Relaxed crystal structures

Ca4YO5 (I4/m), relaxed in r2SCAN:
{"group": "I4/m", "cell": {"a": 7.572, "c": 4.784}, "sites": [["Y", "2a", 0, 0, 0], ["Ca", "8h", 0.1987, 0.4015, 0], ["O", "2b", 0, 0, 0.5], ["O", "8h", 0.2929, 0.0975, 0]]}

Ca3YO4 (I4/mmm), relaxed in HSE06:
{"group": "I4/mmm", "cell": {"a": 4.779, "c": 9.585}, "sites": [["Y", "2a", 0, 0, 0], ["Ca", "2b", 0, 0, 0.5], ["Ca", "4d", 0, 0.5, 0.25], ["O", "4c", 0, 0.5, 0], ["O", "4e", 0, 0, 0.2431]]}

Sr3YO4 (I4/mmm), relaxed in r2SCAN:
{"group": "I4/mmm", "cell": {"a": 5.047, "c": 10.121}, "sites": [["Y", "2a", 0, 0, 0], ["Sr", "2b", 0, 0, 0.5], ["Sr", "4d", 0, 0.5, 0.25], ["O", "4c", 0, 0.5, 0], ["O", "4e", 0, 0, 0.2293]]}

Ca3YO4 (C2/m), relaxed in r2SCAN:
{"group": "C2/m", "cell": {"a": 11.24, "b": 3.384, "c": 5.868, "beta": 100.29}, "sites": [["Y", "2a", 0, 0, 0], ["Ca", "2d", 0, 0.5, 0.5], ["Ca", "4i", 0.2481, 0, 0.7478], ["O", "4i", 0.1229, 0, 0.3669], ["O", "4i", 0.6217, 0, 0.879]]}

YTa2O6 (Pmc21), relaxed in r2SCAN:
{"group": "Pmc2_1", "cell": {"a": 7.95, "b": 5.351, "c": 5.507}, "sites": [["Y", "2a", 0, 0.7434, 0.03], ["Ta", "4c", 0.2657, 0.7532, 0.4753], ["O", "2a", 0, 0.8424, 0.4432], ["O", "2b", 0.5, 0.683, 0.4897], ["O", "4c", 0.1817, 0.4604, 0.2591], ["O", "4c", 0.2667, 0.0561, 0.6692]]}

YW2O6 (Pmc21), relaxed in r2SCAN:
{"group": "Pmc2_1", "cell": {"a": 7.799, "b": 5.313, "c": 5.5}, "sites": [["Y", "2a", 0, 0.7344, 0.025], ["W", "4c", 0.2654, 0.7596, 0.4699], ["O", "2a", 0, 0.8483, 0.4386], ["O", "2b", 0.5, 0.6987, 0.479], ["O", "4c", 0.1864, 0.4631, 0.2549], ["O", "4c", 0.2807, 0.0391, 0.6843]]}

Ca3YO4 (I4/mmm), relaxed in PBEsol:
{"group": "I4/mmm", "cell": {"a": 4.749, "c": 9.519}, "sites": [["Y", "2a", 0, 0, 0], ["Ca", "2b", 0, 0, 0.5], ["Ca", "4d", 0, 0.5, 0.25], ["O", "4c", 0, 0.5, 0], ["O", "4e", 0, 0, 0.2436]]}
